Relaxed surfaces of BaMn2As2 (I4/mmm)

Miller indices refer to the conventional cell with roughly a = 4.3 Å, c = 13.4 Å. A slab's termination, or an adsorbate's site, needn't be the most stable one. Unless it was free, the lattice is the bulk crystal's, which may come from another functional.

A (100) slab (10 As, 5 Ba and 10 Mn atoms), relaxed in r2SCAN:
25
Lattice="4.1623 0 0 0 13.4906 0 0 0 24.1245" pbc="T T F"
As 0 4.71 7.866
As 0 8.779 7.867
Mn 2.081 3.495 8.079
Mn 2.081 9.994 8.08
Ba 0 0.001 8.251
Ba 2.081 6.744 9.729
As 2.081 1.835 9.99
Mn 0 3.342 9.981
Mn 0 10.148 9.981
As 2.081 11.656 9.99
Ba 0 0.001 12.062
Mn 2.081 3.377 12.062
As 0 4.824 12.062
As 0 8.668 12.062
Mn 2.081 10.114 12.062
As 2.081 1.835 14.134
Mn 0 3.342 14.143
Mn 0 10.148 14.143
As 2.081 11.656 14.135
Ba 2.081 6.744 14.395
Ba 0 0.001 15.874
Mn 2.081 3.495 16.045
Mn 2.081 9.994 16.045
As 0 4.71 16.258
As 0 8.779 16.258

A (100) slab with N added as an adsorbate (20 As, 10 Ba, 20 Mn and 1 N atoms), relaxed in r2SCAN with the first 30 atoms held:
51
Lattice="8.3245 0 0 0 13.4906 0 0 0 24.1245" pbc="T T F"
As 0 4.71 6.616
As 4.162 4.71 6.616
As 0 8.779 6.617
As 4.162 8.779 6.617
Mn 2.081 3.495 6.829
Mn 6.243 3.495 6.829
Mn 2.081 9.994 6.83
Mn 6.243 9.994 6.83
Ba 0 0.001 7.001
Ba 4.162 0.001 7.001
Ba 2.081 6.744 8.479
Ba 6.243 6.744 8.479
As 2.081 1.835 8.74
As 6.243 1.835 8.74
Mn 0 3.342 8.731
Mn 4.162 3.342 8.731
Mn 0 10.148 8.731
Mn 4.162 10.148 8.731
As 2.081 11.656 8.74
As 6.243 11.656 8.74
Ba 0 0.001 10.812
Ba 4.162 0.001 10.812
Mn 2.081 3.377 10.812
Mn 6.243 3.377 10.812
As 0 4.824 10.812
As 4.162 4.824 10.812
As 0 8.668 10.812
As 4.162 8.668 10.812
Mn 2.081 10.114 10.812
Mn 6.243 10.114 10.812
As 2.107 1.844 12.809
As 6.219 1.845 12.809
Mn 4.163 3.334 12.887
Mn 0 10.131 12.883
Mn 4.163 10.156 12.907
As 2.065 11.648 12.923
As 6.26 11.648 12.923
Mn 0.001 3.367 12.976
Ba 2.16 6.742 13.002
Ba 6.165 6.742 13.002
Ba 0 0.301 14.707
Ba 4.162 13.463 14.662
Mn 2.023 3.395 14.841
Mn 6.303 3.395 14.841
Mn 2.046 9.895 14.761
Mn 6.279 9.895 14.761
As 0 8.568 14.86
N 0.001 2.972 14.969
As 4.163 4.586 15.034
As 4.163 8.736 14.992
As 0.001 4.913 15.064

A (100) slab with N added as an adsorbate (20 As, 10 Ba, 20 Mn and 1 N atoms, net moment 2.5 μB), relaxed in r2SCAN with the first 30 atoms held:
51
Lattice="8.3245 0 0 0 13.4906 0 0 0 24.1245" pbc="T T F"
As 0 4.71 6.616
As 4.162 4.71 6.616
As 0 8.779 6.617
As 4.162 8.779 6.617
Mn 2.081 3.495 6.829
Mn 6.243 3.495 6.829
Mn 2.081 9.994 6.83
Mn 6.243 9.994 6.83
Ba 0 0.001 7.001
Ba 4.162 0.001 7.001
Ba 2.081 6.744 8.479
Ba 6.243 6.744 8.479
As 2.081 1.835 8.74
As 6.243 1.835 8.74
Mn 0 3.342 8.731
Mn 4.162 3.342 8.731
Mn 0 10.148 8.731
Mn 4.162 10.148 8.731
As 2.081 11.656 8.74
As 6.243 11.656 8.74
Ba 0 0.001 10.812
Ba 4.162 0.001 10.812
Mn 2.081 3.377 10.812
Mn 6.243 3.377 10.812
As 0 4.824 10.812
As 4.162 4.824 10.812
As 0 8.668 10.812
As 4.162 8.668 10.812
Mn 2.081 10.114 10.812
Mn 6.243 10.114 10.812
As 2.081 1.837 12.738
As 6.243 1.795 12.833
Mn 0.005 3.289 12.836
Mn 4.157 3.289 12.836
Mn 4.166 10.128 12.9
Mn 8.321 10.129 12.9
As 2.081 11.629 12.928
As 6.244 11.624 12.911
Ba 6.243 6.75 12.979
Ba 2.081 6.549 13.255
Mn 6.243 3.43 14.74
Mn 2.081 9.858 14.742
Ba 0.071 0.115 14.822
Ba 4.092 0.111 14.821
Mn 6.244 9.895 14.76
Mn 2.082 2.916 14.891
As 4.174 8.62 14.932
As 8.313 8.62 14.931
As 0.165 4.343 15.112
As 3.998 4.345 15.11
N 2.082 1.53 15.738

A (100) slab (20 As, 10 Ba and 20 Mn atoms), relaxed in r2SCAN with the first 30 atoms held:
50
Lattice="8.3245 0 0 0 13.4906 0 0 0 24.1245" pbc="T T F"
As 0 4.71 6.616
As 4.162 4.71 6.616
As 0 8.779 6.617
As 4.162 8.779 6.617
Mn 2.081 3.495 6.829
Mn 6.243 3.495 6.829
Mn 2.081 9.994 6.83
Mn 6.243 9.994 6.83
Ba 0 0.001 7.001
Ba 4.162 0.001 7.001
Ba 2.081 6.744 8.479
Ba 6.243 6.744 8.479
As 2.081 1.835 8.74
As 6.243 1.835 8.74
Mn 0 3.342 8.731
Mn 4.162 3.342 8.731
Mn 0 10.148 8.731
Mn 4.162 10.148 8.731
As 2.081 11.656 8.74
As 6.243 11.656 8.74
Ba 0 0.001 10.812
Ba 4.162 0.001 10.812
Mn 2.081 3.377 10.812
Mn 6.243 3.377 10.812
As 0 4.824 10.812
As 4.162 4.824 10.812
As 0 8.668 10.812
As 4.162 8.668 10.812
Mn 2.081 10.114 10.812
Mn 6.243 10.114 10.812
As 2.081 1.834 12.883
As 6.243 1.835 12.887
Mn 0 3.34 12.893
Mn 4.162 3.339 12.893
Mn 0 10.151 12.895
Mn 4.163 10.151 12.895
As 2.081 11.657 12.886
As 6.244 11.656 12.886
Ba 2.081 6.746 13.144
Ba 6.243 6.749 13.139
Ba 0 0.002 14.62
Ba 4.162 13.489 14.619
Mn 2.082 3.492 14.796
Mn 6.243 3.501 14.79
Mn 2.081 9.993 14.795
Mn 6.244 9.993 14.796
As 0.002 4.71 15.005
As 4.16 4.711 15.004
As 0 8.779 15.006
As 4.162 8.779 15.006
